Relaxed structures from a DFT study of these cases:
- an O vacancy with added 2 H near the interface of amorphous Al2O3 on amorphous SiO2
- an O vacancy near the interface of amorphous Al2O3 on amorphous SiO2

They can include metastable forms and reference structures, such as a clean host or a free molecule. Learned potentials proposed many of the starting structures, and made any amorphous part.

A periodic cell (Al52H2O147Si35, charge +4), relaxed in r2SCAN:
236
Lattice="11 0 0 0 11 0 0 0 24.3453" pbc="T T T"
Al 2.464 8.246 0.015
Al 5.39 0.974 0.094
Al 2.576 2.914 0.11
O 2.951 6.272 0.138
Si 7.233 7.376 0.195
O 4.265 8.617 0.298
Si 9.05 5.135 0.443
O 1.166 1.938 0.453
O 4.111 2.138 0.541
Al 6.14 4.753 0.508
O 2.424 10.158 0.647
Al 0.982 0.171 0.72
Al 10.637 2.809 0.863
O 6.171 6.488 1.112
O 9.54 1.559 1.175
O 7.795 4.322 1.181
Al 9.978 7.689 1.195
O 8.218 8.249 1.214
Al 3.932 9.913 1.563
O 5.195 0.131 1.698
O 9.661 5.989 1.746
O 1.893 7.828 1.668
O 2.701 3.818 1.754
Al 2.478 6.151 1.879
O 5.545 4.069 2.02
Al 4.234 2.974 2.162
O 0.015 3.595 2.441
Al 8.563 1.259 2.51
O 0.721 10.81 2.486
O 10.584 8.51 2.569
Al 7.527 9.09 2.709
O 7.57 10.827 2.729
Al 5.51 6.737 2.8
Al 1.386 9.121 2.788
O 5.954 8.406 2.89
Al 7.195 4.06 2.958
O 7.153 2.236 3.13
Al 10.378 5.118 3.147
O 3.789 6.371 3.099
Al 5.973 0.815 3.181
Al 1.608 3.65 3.23
O 1.363 5.546 3.244
O 3.191 9.718 3.169
O 4.477 1.949 3.591
Al 0.375 0.826 3.848
O 9.68 1.373 3.924
O 8.807 4.241 3.869
O 6.443 5.575 3.867
O 1.665 1.984 3.968
O 8.493 8.595 4.139
Al 10.29 8.047 4.279
O 2.917 3.972 4.426
O 10.097 6.315 4.433
O 1.073 8.518 4.462
Al 2.913 5.723 4.613
O 5.614 10.725 4.592
Al 3.936 10.111 4.7
Al 3.244 2.256 4.947
Al 9.402 2.579 5.204
O 10.822 3.609 5.417
O 0.349 10.882 5.41
Al 9.074 5.258 5.474
O 3.106 0.465 5.585
Al 6.101 5.941 5.605
Al 7.658 8.169 5.609
O 4.3 5.719 5.734
O 5.941 7.782 5.759
O 3.555 8.739 5.779
O 7.878 6.455 6.049
Al 1.872 8.302 5.973
Al 6.383 10.99 6.146
O 1.868 6.57 6.209
O 10.081 8.53 6.187
O 8.418 3.693 6.261
Al 9.82 10.48 6.291
Al 1.691 0.121 6.545
O 9.559 1.292 6.541
O 6.572 1.609 6.493
O 7.928 9.9 6.482
O 3.532 2.916 6.727
O 6.039 4.59 6.936
O 10.108 5.624 6.999
Al 4.808 8.318 7.023
Al 6.992 3.131 7.051
Al 10.895 4.074 7.069
Al 4.283 4.568 7.141
O 5.4 10.054 7.183
O 1.586 9.511 7.387
Al 10.159 7.286 7.481
O 1.237 1.412 7.68
O 1.51 4.258 7.671
Al 1.901 5.967 7.922
Al 10.451 1.339 8.145
Al 2.434 2.795 8.173
O 3.675 5.982 8.235
O 9.86 10.583 8.2
Al 8.323 9.725 8.284
O 10.092 3.114 8.435
O 6.139 7.941 8.44
O 8.865 8.044 8.543
O 0.552 7.068 8.606
O 3.866 8.841 8.694
O 7.178 3.045 8.904
Al 5.439 9.729 8.892
O 4.215 3.72 9.042
Al 7.466 6.967 9.026
Al 2.242 9.332 9.063
Al 8.73 3.885 9.229
O 8.349 5.513 9.215
O 7.13 10.298 9.431
O 4.881 0.281 9.695
O 1.893 2.72 9.902
Al 5.771 3.603 9.87
O 1.915 5.432 9.906
H 9.718 7.994 9.947
Al 3.804 5.377 9.978
O 2.243 10.817 10.021
O 10.734 1.159 10.229
H 8.473 0.045 10.439
Al 0.734 6.754 10.418
Al 6.398 0.706 10.549
O 5.668 5.238 10.514
O 1.832 8.172 10.51
O 8.239 0.924 10.793
Al 1.52 1.271 10.813
O 7.343 7.385 10.817
O 10.041 7.664 10.836
O 9.218 3.363 11.04
Al 1.607 4.055 11.116
O 4.022 6.85 11.148
Al 3.845 10.838 11.082
Si 9.621 1.724 11.241
O 6.022 2.474 11.255
Al 5.775 6.696 11.56
O 3.255 4.151 11.726
Si 2.976 7.996 11.713
Si 8.681 7.333 11.794
O 3.798 9.31 11.851
O 0.771 5.616 11.979
O 5.661 10.957 11.951
O 2.878 0.951 12.079
O 0.856 2.665 12.191
O 8.973 5.821 12.182
Si 8.952 4.293 12.523
O 9.792 1.406 12.789
Si 6.225 2.919 12.894
O 7.5 3.875 12.943
O 2.176 7.515 13.014
O 8.463 8.297 13.035
O 6.043 7.34 13.119
Si 3.456 3.943 13.344
Si 10.835 2.464 13.521
O 5.074 3.891 13.454
Si 1.401 6.156 13.468
Si 5.835 0.101 13.568
O 10.075 3.891 13.566
Si 3.001 0.98 13.743
O 6.543 1.572 13.707
O 2.966 2.567 14.04
O 2.526 5.098 13.991
Si 7.062 8.282 13.969
O 6.641 9.85 14.106
O 4.359 0.252 14.183
O 1.77 0.184 14.375
O 0.254 6.447 14.518
O 0.126 1.971 14.983
O 7.337 7.719 15.417
Si 0.901 0.687 15.681
Si 10.825 6.546 16.119
O 10.956 10.531 16.21
O 9.601 5.523 16.382
O 10.341 8.057 16.414
O 1.874 1.25 16.796
O 1.113 6.145 16.977
Si 6.888 7.845 16.995
O 5.375 7.298 17.098
Si 10.617 9.373 17.325
O 7.036 9.428 17.406
O 1.642 3.67 17.61
O 8.169 1.149 17.682
Si 8.788 5.505 17.813
O 7.724 6.721 17.786
O 3.142 8.233 17.817
O 8.194 3.984 17.971
O 3.417 5.621 18.01
Si 1.862 2.172 18.137
Si 1.852 5.204 18.074
Si 4.191 7.046 18.157
O 9.382 9.875 18.202
Si 7.936 10.575 18.208
O 0.752 9.046 18.393
Si 8.012 2.503 18.651
O 3.282 2.01 18.885
Si 2.256 8.988 18.932
O 9.817 6.009 18.95
O 2.776 10.484 19.1
O 0.72 1.62 19.168
O 6.521 2.29 19.274
O 1.208 5.336 19.559
O 4.7 7.16 19.706
O 7.27 10.778 19.673
Si 3.343 0.746 19.912
O 9.06 2.429 19.903
Si 6.33 0.988 20.243
Si 10.772 5.731 20.232
O 4.832 0.445 20.332
O 2.405 8.154 20.313
Si 0.757 1.258 20.776
Si 3.729 7.485 20.975
O 9.919 4.658 21.075
O 2.332 1.051 21.158
O 10.889 10.973 21.206
Si 9.65 3.107 21.266
O 0.054 6.869 21.309
O 0.102 2.47 21.612
O 6.646 1.421 21.739
O 3.438 6.169 21.861
O 4.443 8.556 21.961
O 9.886 8.893 22.278
O 8.637 2.863 22.509
Si 10.096 10.465 22.544
Si 0.058 7.811 22.607
O 8.686 0.221 22.769
Si 7.77 1.54 22.876
O 1.557 8.328 22.92
O 2.586 4.019 23.182
Si 3.53 5.315 23.222
Si 5.131 9.096 23.286
O 5.158 10.673 23.358
O 6.571 8.353 23.488
O 5.056 4.86 23.557
O 8.125 6.169 23.888
O 10.909 10.561 23.923
O 10.603 7.179 24.047
O 10.174 4.179 24.247
O 6.926 1.74 24.253

A periodic cell (Al52H2O147Si35, charge +4), relaxed in r2SCAN:
236
Lattice="11 0 0 0 11 0 0 0 24.3453" pbc="T T T"
Al 2.371 8.237 0.026
Al 5.514 0.978 0.074
Al 2.637 2.856 0.088
Si 7.183 7.39 0.144
O 2.897 6.329 0.218
O 4.16 8.669 0.305
O 1.186 1.903 0.358
Si 8.988 5.104 0.401
O 4.207 2.114 0.496
Al 6.118 4.862 0.564
Al 0.769 0.202 0.764
Al 10.701 2.82 0.812
O 2.282 10.18 0.787
O 8.244 8.293 0.975
Al 9.997 7.667 1.091
O 9.788 1.421 1.223
O 7.755 4.308 1.192
O 6.164 6.603 1.226
Al 3.909 10.076 1.446
O 5.278 0.125 1.674
O 2.721 3.677 1.741
O 9.656 5.974 1.655
O 1.639 7.867 1.653
O 5.529 4.065 2.02
Al 2.479 6.294 1.976
Al 4.261 2.916 2.164
Al 8.547 1.179 2.36
O 0.029 3.588 2.39
O 0.631 10.758 2.531
O 10.006 8.537 2.608
Al 8.216 9.045 2.688
Al 1.647 9.287 2.734
O 7.659 10.709 2.656
O 7.166 2.145 3.041
Al 7.165 3.982 2.958
Al 5.671 6.685 2.978
Al 10.389 5.127 3.069
O 3.375 9.735 3.127
Al 5.976 0.735 3.209
Al 1.632 3.652 3.184
O 1.355 5.543 3.176
O 3.849 6.502 3.164
O 6.856 8.035 3.389
O 4.486 1.897 3.598
O 8.844 4.153 3.767
Al 0.366 0.842 3.852
O 9.555 1.203 3.949
O 1.648 1.982 3.915
O 6.417 5.377 3.965
O 1.15 8.535 4.245
O 9.999 6.35 4.286
O 2.9 3.971 4.395
Al 10.402 8.075 4.372
O 8.822 9.165 4.606
O 5.623 10.667 4.622
Al 2.944 5.717 4.733
Al 3.899 10.086 4.809
Al 3.217 2.258 4.971
Al 9.305 2.736 5.032
Al 7.332 8.149 5.133
O 10.815 3.568 5.376
Al 9.001 5.366 5.415
Al 9.333 10.824 5.438
O 0.192 10.886 5.375
O 2.984 0.451 5.552
Al 6.079 5.865 5.725
O 4.332 5.525 5.771
O 7.811 6.585 5.841
O 5.726 7.707 5.75
O 3.362 8.732 5.823
Al 1.583 8.261 5.983
O 8.297 3.788 6.101
Al 6.285 0.101 6.237
O 1.931 6.499 6.151
O 10.72 8.197 6.18
O 9.341 1.404 6.363
O 6.351 1.766 6.43
Al 1.556 0.076 6.536
O 7.9 10.286 6.544
O 3.468 2.884 6.751
O 10.015 5.638 6.906
Al 10.877 4.153 7
Al 7.01 3.172 7.085
O 6.078 4.648 7.118
Al 4.666 8.301 7.07
O 5.286 10.059 7.141
Al 4.306 4.49 7.255
Al 10.181 7.262 7.536
O 1.528 9.573 7.463
O 1.105 1.464 7.56
O 1.466 4.266 7.662
Al 10.325 1.502 7.793
Al 1.937 5.953 7.946
Al 2.323 2.772 8.169
O 3.701 5.967 8.242
Al 8.342 9.866 8.224
O 10.027 3.165 8.346
O 8.836 8.171 8.3
O 6.111 7.975 8.427
O 9.77 10.945 8.531
O 0.578 6.982 8.588
O 3.839 8.84 8.702
O 7.235 3.018 8.93
Al 5.438 9.728 8.868
Al 7.537 7.095 8.983
O 4.235 3.693 9.054
O 8.373 5.568 9.116
Al 2.227 9.353 9.09
Al 8.741 3.934 9.303
O 7.11 10.381 9.359
H 10.178 10.917 9.429
O 4.88 0.277 9.693
O 1.8 2.695 9.902
Al 5.793 3.569 9.896
O 1.941 5.423 9.919
Al 3.823 5.359 10.013
O 2.238 10.85 10.021
Al 0.667 6.781 10.429
O 5.705 5.197 10.532
O 1.846 8.155 10.483
Al 6.43 0.635 10.552
O 10.739 0.986 10.602
O 7.383 7.445 10.76
Al 1.506 1.261 10.897
O 10.131 7.539 10.907
O 9.21 3.281 11.079
Al 1.614 4.065 11.134
O 4.078 6.851 11.107
Al 3.84 10.835 11.066
O 8.193 0.733 11.273
O 6.07 2.435 11.267
Si 9.581 1.649 11.467
Al 5.851 6.7 11.505
O 3.29 4.117 11.701
Si 8.778 7.317 11.709
Si 3 7.968 11.668
O 3.783 9.304 11.82
H 8.284 10.946 11.845
O 5.634 10.922 11.95
O 0.798 5.561 11.994
O 2.892 0.944 12.091
O 8.703 5.747 12.129
O 0.926 2.715 12.293
Si 8.941 4.274 12.575
Si 6.237 2.861 12.921
O 9.804 1.53 13.037
O 2.237 7.464 12.983
O 8.488 8.258 12.988
O 7.615 3.628 13.107
O 6.051 7.322 13.087
Si 3.521 3.929 13.32
O 5.144 3.945 13.398
Si 1.445 6.122 13.444
Si 5.763 0.019 13.573
Si 10.909 2.605 13.619
O 10.146 4.034 13.582
Si 3.012 0.954 13.748
O 6.379 1.514 13.777
Si 7.098 8.242 13.911
O 2.558 5.049 13.984
O 3.133 2.533 14.055
O 6.677 9.82 14.061
O 4.279 0.072 14.19
O 1.708 0.265 14.361
O 0.325 6.458 14.517
O 0.233 2.158 15.102
O 7.342 7.712 15.39
Si 0.893 0.764 15.694
Si 10.857 6.563 16.088
O 10.9 10.615 16.171
O 9.627 5.538 16.351
O 10.371 8.081 16.373
O 1.899 1.179 16.854
O 1.117 6.153 16.993
Si 6.91 7.843 16.961
O 5.399 7.304 17.125
Si 10.621 9.417 17.258
O 7.048 9.426 17.397
O 1.74 3.652 17.562
O 8.146 1.149 17.667
Si 8.808 5.503 17.771
O 7.751 6.723 17.761
O 3.196 8.303 17.835
O 8.214 3.979 17.957
Si 1.885 5.19 18.041
O 3.431 5.661 18.009
Si 1.936 2.168 18.138
Si 4.207 7.081 18.171
O 9.398 9.883 18.178
Si 7.948 10.569 18.188
O 0.781 9.116 18.309
Si 8.036 2.499 18.637
O 3.365 1.995 18.872
O 9.838 5.988 18.918
Si 2.246 9.016 18.922
O 0.807 1.682 19.225
O 2.741 10.495 19.237
O 6.579 2.298 19.349
O 1.227 5.248 19.529
O 4.67 7.168 19.744
O 7.324 10.771 19.679
Si 3.398 0.771 19.942
O 9.124 2.396 19.859
Si 10.798 5.68 20.177
O 4.884 0.408 20.32
Si 6.376 0.963 20.261
O 2.327 8.109 20.27
Si 0.86 1.296 20.82
O 9.935 4.634 21.045
Si 3.654 7.498 20.97
O 2.444 1.181 21.211
Si 9.669 3.085 21.228
O 0.108 6.814 21.248
O 0.107 10.942 21.268
O 0.097 2.443 21.66
O 6.631 1.328 21.804
O 3.384 6.222 21.928
O 4.303 8.636 21.938
O 9.912 8.861 22.141
O 8.609 2.86 22.44
Si 0.053 7.765 22.521
Si 10.182 10.402 22.494
O 8.81 0.231 22.647
Si 7.847 1.493 22.834
O 1.524 8.324 22.906
O 2.586 4.053 23.241
Si 3.49 5.372 23.286
Si 5.032 9.098 23.26
O 6.424 8.275 23.423
O 5.088 10.671 23.409
O 5.028 4.979 23.627
O 7.969 6.085 23.87
O 10.546 7.105 23.93
O 10.846 10.37 23.967
O 10.082 4.116 24.201
O 7.127 1.589 24.3

A periodic cell (Al52H2O147Si35, charge +4), relaxed in r2SCAN:
236
Lattice="11 0 0 0 11 0 0 0 24.3453" pbc="T T T"
Al 5.489 0.919 0.093
Al 2.597 2.759 0.093
Si 7.11 7.32 0.129
O 2.895 6.203 0.204
O 4.044 8.679 0.282
O 1.11 1.865 0.376
Si 8.96 5.068 0.425
O 4.157 2.014 0.531
Al 6.101 4.761 0.588
Al 0.657 0.2 0.894
Al 10.651 2.785 0.852
O 8.149 8.252 0.959
Al 9.912 7.648 1.073
O 2.234 10.297 1.057
O 7.744 4.272 1.24
O 6.109 6.533 1.223
O 9.79 1.37 1.358
Al 3.879 10.027 1.536
O 1.665 7.811 1.608
O 5.292 0.031 1.688
O 2.678 3.6 1.733
O 9.643 5.946 1.667
O 5.511 3.966 2.038
Al 2.465 6.225 1.976
Al 4.218 2.843 2.187
O 0 3.567 2.413
Al 8.563 1.136 2.52
O 9.88 8.495 2.607
O 0.467 10.661 2.638
Al 8.131 9.001 2.673
Al 1.655 9.289 2.66
O 7.644 10.673 2.725
Al 7.165 3.931 2.997
Al 5.651 6.644 2.966
O 7.159 2.098 3.106
Al 10.355 5.094 3.104
O 3.841 6.432 3.136
Al 5.964 0.667 3.236
Al 1.601 3.551 3.188
O 1.395 5.468 3.216
O 3.391 9.624 3.244
O 6.798 8.02 3.424
O 4.471 1.794 3.601
O 8.839 4.151 3.827
O 1.626 1.882 3.94
O 6.405 5.348 3.937
Al 0.338 0.752 3.952
O 9.523 1.15 4.135
O 1.074 8.426 4.109
O 2.946 3.831 4.327
O 10.016 6.346 4.312
Al 10.322 8.083 4.346
Al 2.936 5.56 4.639
O 8.828 9.119 4.737
O 5.613 10.629 4.676
Al 3.236 2.166 4.978
Al 3.913 9.987 4.951
Al 9.369 2.655 5.241
Al 7.273 8.149 5.185
O 10.875 3.523 5.398
Al 8.984 5.331 5.412
O 0.222 10.803 5.473
O 2.996 0.402 5.641
Al 9.352 10.835 5.622
O 4.322 5.453 5.679
Al 6.065 5.852 5.679
Al 1.606 7.967 5.696
O 7.787 6.56 5.801
O 5.657 7.673 5.816
O 1.905 6.293 6.029
O 3.201 8.681 5.982
O 8.324 3.75 6.167
Al 6.231 0.09 6.302
O 10.892 8.19 6.298
O 6.341 1.753 6.54
Al 1.546 0.151 6.617
O 9.496 1.37 6.617
O 7.858 10.333 6.591
O 3.496 2.873 6.754
O 10.058 5.616 6.853
Al 10.917 4.123 7.023
O 6.083 4.669 7.044
Al 7.003 3.19 7.147
O 5.217 9.978 7.127
Al 4.328 4.486 7.176
Al 4.558 8.066 7.254
H 0.599 9.222 7.447
Al 10.136 7.183 7.588
O 1.153 1.527 7.65
O 1.514 4.305 7.692
O 1.324 9.793 7.811
Al 1.944 5.993 7.937
O 3.743 6.297 8.053
Al 10.405 1.487 8.22
Al 2.367 2.817 8.182
O 8.771 8.161 8.202
Al 8.297 9.851 8.245
O 10.048 3.255 8.38
O 5.998 7.891 8.522
O 9.825 10.732 8.545
O 0.579 6.986 8.618
O 3.763 8.922 8.788
Al 5.37 9.753 8.872
O 7.199 3.235 8.952
O 4.277 3.982 8.986
Al 7.512 7.131 9.025
O 8.499 5.709 9.063
Al 8.758 4.058 9.298
Al 2.236 9.471 9.341
O 7.049 10.231 9.369
H 10.207 10.467 9.395
O 4.921 0.332 9.715
Al 3.97 5.699 9.838
O 2.006 2.816 9.921
O 2.131 5.564 9.89
Al 5.774 3.711 9.957
O 10.78 1.358 10.2
O 2.268 10.991 10.16
Al 6.548 0.614 10.518
O 5.753 5.406 10.466
Al 0.708 6.859 10.474
O 8.188 1.156 10.593
O 1.851 8.24 10.61
O 7.47 7.519 10.793
Al 1.558 1.444 10.942
O 10.2 7.719 10.883
O 9.285 3.516 11.016
Si 9.507 1.78 11.142
Al 1.799 4.178 11.128
O 4.142 7.041 11.109
Al 3.947 10.992 11.175
O 5.932 2.601 11.32
Al 5.911 6.861 11.527
Si 8.876 7.456 11.738
Si 3.044 8.082 11.78
O 3.364 4.155 11.867
O 3.758 9.455 11.917
O 5.742 0.006 11.968
O 0.905 5.636 11.968
O 3 1.108 12.169
O 0.962 2.73 12.217
O 8.962 5.909 12.181
Si 8.991 4.384 12.506
O 9.806 1.483 12.684
Si 6.259 2.998 12.921
O 7.541 3.947 12.928
O 8.552 8.361 13.026
O 2.309 7.509 13.076
O 6.077 7.5 13.093
Si 10.848 2.504 13.446
O 10.117 3.943 13.544
Si 3.526 3.962 13.476
Si 1.486 6.164 13.481
Si 5.948 0.177 13.584
O 5.141 3.924 13.629
O 6.64 1.645 13.711
Si 3.108 1.042 13.826
Si 7.162 8.369 13.93
O 2.562 5.115 14.097
O 6.777 9.943 14.136
O 4.477 0.307 14.228
O 3.029 2.604 14.22
O 1.89 0.186 14.419
O 0.289 6.467 14.483
O 0.131 1.934 14.894
O 7.351 7.744 15.383
Si 0.888 0.667 15.618
Si 10.816 6.516 16.058
O 10.939 10.476 16.081
O 9.6 5.474 16.314
O 10.294 8.009 16.387
O 1.738 1.193 16.853
Si 6.898 7.829 16.944
O 1.084 6.123 16.96
O 5.386 7.289 17.115
Si 10.608 9.356 17.225
O 7.037 9.402 17.407
O 1.67 3.643 17.615
O 8.122 1.132 17.654
Si 8.772 5.46 17.728
O 7.73 6.69 17.729
O 8.156 3.949 17.922
O 3.207 8.314 17.858
Si 1.848 5.19 18.037
O 3.397 5.658 17.99
O 9.407 9.895 18.138
Si 1.844 2.142 18.151
Si 4.196 7.065 18.16
Si 7.943 10.551 18.168
O 0.756 9.034 18.29
Si 8 2.48 18.619
O 3.296 1.932 18.835
O 9.8 5.925 18.885
Si 2.208 8.969 18.936
O 0.753 1.652 19.276
O 6.548 2.266 19.337
O 2.648 10.45 19.321
O 1.21 5.303 19.535
O 4.657 7.118 19.744
O 7.317 10.742 19.662
O 9.093 2.411 19.841
Si 3.353 0.745 19.942
Si 6.351 0.92 20.233
Si 10.757 5.687 20.155
O 4.85 0.378 20.282
O 2.291 8.021 20.261
Si 0.84 1.287 20.873
Si 3.627 7.434 20.957
O 9.941 4.632 21.056
O 2.437 1.207 21.227
Si 9.63 3.089 21.218
O 10.99 6.866 21.204
O 0.139 10.924 21.391
O 0.036 2.425 21.689
O 6.627 1.253 21.778
O 3.385 6.159 21.94
O 4.223 8.595 21.937
O 9.843 8.886 22.208
O 8.53 2.895 22.404
Si 10.97 7.756 22.518
Si 10.171 10.411 22.593
O 8.842 0.301 22.753
Si 7.801 1.517 22.827
O 1.464 8.268 22.909
O 2.601 3.937 23.219
Si 4.965 9.069 23.247
Si 3.508 5.248 23.257
O 6.319 8.181 23.416
O 5.105 10.63 23.389
O 5.039 4.878 23.623
O 7.929 6.026 23.884
O 10.479 7.063 23.922
O 10.816 10.295 24.079
O 10.035 4.06 24.221
O 7.05 1.638 24.274
Al 2.372 7.985 24.302

A periodic cell (Al52H2O147Si35, charge +4), relaxed in r2SCAN:
236
Lattice="11 0 0 0 11 0 0 0 24.3453" pbc="T T T"
Al 5.454 0.948 0.109
Al 2.611 2.87 0.119
O 2.991 6.276 0.14
Si 7.25 7.386 0.202
O 4.267 8.656 0.345
O 1.169 1.926 0.424
Si 9.037 5.108 0.399
Al 6.16 4.8 0.499
O 4.138 2.065 0.55
Al 0.91 0.181 0.735
O 2.366 10.177 0.657
Al 10.657 2.795 0.873
Al 10.058 7.662 1.106
O 7.787 4.313 1.153
O 6.197 6.558 1.198
O 8.278 8.251 1.182
O 9.619 1.511 1.275
Al 3.869 10.002 1.541
O 1.929 7.838 1.641
O 5.249 0.076 1.72
O 9.689 5.984 1.664
O 2.747 3.748 1.763
Al 2.559 6.201 1.898
O 5.549 4.036 1.953
Al 4.272 2.914 2.162
O 0.077 3.604 2.427
O 10.64 8.482 2.484
O 0.729 10.825 2.511
Al 8.579 1.228 2.574
Al 1.427 9.141 2.747
Al 7.835 9.052 2.742
O 7.598 10.764 2.792
Al 7.174 3.987 2.942
Al 5.593 6.636 2.908
O 7.135 2.172 3.104
Al 10.337 5.084 3.068
O 3.847 6.457 3.138
Al 1.669 3.67 3.233
O 1.466 5.559 3.231
O 3.256 9.709 3.182
Al 5.963 0.74 3.252
O 6.479 8.096 3.454
O 4.498 1.904 3.61
O 8.782 4.321 3.723
Al 0.396 0.85 3.869
O 6.281 5.341 3.925
O 9.67 1.332 4.011
O 1.698 2 3.985
Al 10.426 7.965 4.227
O 8.775 8.646 4.187
O 10.201 6.246 4.38
O 1.155 8.49 4.38
O 2.972 3.997 4.454
Al 2.864 5.774 4.641
O 5.593 10.592 4.69
Al 3.882 10.007 4.811
Al 3.269 2.255 4.969
Al 7.358 8.086 5.161
Al 9.037 5.218 5.346
Al 9.43 2.403 5.402
O 0.4 10.876 5.405
O 10.809 3.477 5.476
O 3.135 0.456 5.635
Al 6.067 5.87 5.64
O 7.815 6.439 5.689
O 4.221 5.81 5.828
O 3.414 8.694 5.927
O 8.362 3.637 6.141
O 5.853 7.707 6.072
Al 1.596 8.352 6.061
Al 6.55 10.983 6.126
O 8.098 9.917 6.209
Al 9.881 10.315 6.233
O 6.565 1.653 6.267
O 1.787 6.598 6.252
O 10.477 8.48 6.252
Al 1.697 0.174 6.582
O 9.586 1.129 6.694
O 3.498 2.911 6.759
O 5.976 4.568 6.902
O 9.983 5.606 6.905
Al 6.95 3.122 7
Al 10.859 4.12 7.064
Al 4.228 4.557 7.173
Al 4.447 7.713 7.212
Al 10.026 7.239 7.493
O 1.485 9.643 7.5
O 6.253 10.2 7.643
O 1.209 1.458 7.696
O 1.484 4.311 7.668
Al 1.813 6.022 7.982
Al 7.928 9.653 8.079
Al 2.361 2.833 8.18
O 3.653 6.206 8.199
O 8.579 8.008 8.228
Al 10.459 1.382 8.251
O 9.69 10.43 8.306
O 10.034 3.147 8.384
O 3.82 8.963 8.527
O 0.417 7.025 8.607
O 5.891 7.726 8.737
O 7.096 3.12 8.834
H 10.128 9.845 8.942
O 4.181 3.893 8.998
Al 5.412 9.527 9.009
Al 7.431 6.944 9.099
Al 2.255 9.457 9.098
Al 8.68 3.881 9.246
O 8.354 5.517 9.181
O 4.986 0.176 9.738
O 7.152 9.851 9.845
O 1.883 2.781 9.903
Al 5.732 3.643 9.876
O 1.936 5.526 9.891
Al 3.805 5.491 10.006
O 2.284 10.931 10.05
O 10.717 1.184 10.132
O 8.126 1.108 10.447
Al 0.614 6.876 10.43
O 1.862 8.219 10.42
O 5.662 5.279 10.533
H 7.42 9.208 10.524
Al 6.461 0.678 10.643
Al 1.513 1.352 10.871
O 7.434 7.396 10.868
O 10.145 7.733 10.94
O 9.247 3.399 10.98
Si 9.454 1.658 11.074
Al 1.593 4.121 11.111
Al 3.896 10.917 11.134
O 5.894 2.496 11.249
O 4.038 6.913 11.159
Al 5.82 6.755 11.568
O 3.24 4.187 11.733
Si 2.954 8.042 11.677
Si 8.852 7.386 11.808
O 3.782 9.353 11.811
O 0.766 5.58 11.97
O 5.657 10.995 12.039
O 2.929 1.024 12.119
O 0.848 2.621 12.168
O 9.002 5.85 12.242
Si 8.944 4.305 12.451
O 9.719 1.332 12.615
O 7.446 3.949 12.79
Si 6.194 2.972 12.859
O 2.098 7.557 12.937
O 8.472 8.348 13.036
O 6.002 7.482 13.102
Si 10.737 2.365 13.409
Si 3.438 3.993 13.357
Si 1.378 6.176 13.432
O 9.998 3.794 13.523
O 5.053 3.921 13.48
Si 5.872 0.183 13.645
O 6.587 1.656 13.701
Si 3.027 1.049 13.785
O 2.545 5.184 13.989
Si 7.084 8.351 13.952
O 2.92 2.635 14.078
O 6.688 9.929 14.17
O 4.401 0.372 14.266
O 1.828 0.18 14.384
O 0.233 6.459 14.489
O 0.009 1.825 14.864
O 7.33 7.731 15.389
Si 0.863 0.645 15.629
Si 10.808 6.528 16.083
O 10.986 10.445 16.173
O 9.608 5.477 16.349
O 10.277 8.015 16.421
O 1.761 1.28 16.769
O 1.111 6.168 16.943
Si 6.904 7.845 16.963
O 5.386 7.319 17.101
Si 10.614 9.327 17.31
O 7.066 9.422 17.398
O 1.666 3.7 17.564
O 8.171 1.143 17.671
O 7.73 6.705 17.745
Si 8.781 5.481 17.766
O 3.19 8.304 17.849
O 8.168 3.97 17.936
Si 1.859 5.231 18.033
O 3.416 5.672 17.996
Si 1.84 2.2 18.099
Si 4.208 7.084 18.161
O 9.412 9.89 18.203
Si 7.956 10.568 18.195
O 0.744 8.96 18.376
Si 8.007 2.499 18.628
O 3.283 1.998 18.799
O 9.806 5.97 18.914
Si 2.236 8.995 18.945
O 0.723 1.706 19.189
O 2.65 10.519 19.155
O 6.524 2.28 19.27
O 1.214 5.335 19.522
O 4.712 7.165 19.72
O 7.287 10.769 19.663
Si 3.333 0.779 19.876
O 9.064 2.453 19.876
Si 6.322 0.965 20.213
Si 10.777 5.73 20.182
O 4.822 0.414 20.251
O 2.412 8.159 20.324
Si 0.793 1.315 20.785
Si 3.726 7.473 20.976
O 2.382 1.178 21.148
O 9.945 4.678 21.076
Si 9.634 3.131 21.244
O 0.068 6.903 21.22
O 0.012 10.976 21.229
O 0.062 2.469 21.645
O 6.605 1.376 21.729
O 3.41 6.15 21.85
O 4.424 8.515 22.015
O 9.903 8.911 22.221
O 8.57 2.909 22.453
Si 0.065 7.813 22.533
Si 10.135 10.475 22.512
O 8.743 0.274 22.675
Si 7.769 1.546 22.817
O 1.552 8.325 22.916
O 2.654 3.995 23.21
Si 3.557 5.316 23.216
Si 5.125 9.099 23.309
O 5.14 10.674 23.365
O 5.108 4.944 23.534
O 6.571 8.371 23.521
O 8.068 6.144 23.877
O 10.575 7.121 23.934
O 10.856 10.513 23.951
O 6.99 1.688 24.239
O 10.145 4.123 24.227
Al 2.483 8.23 24.337
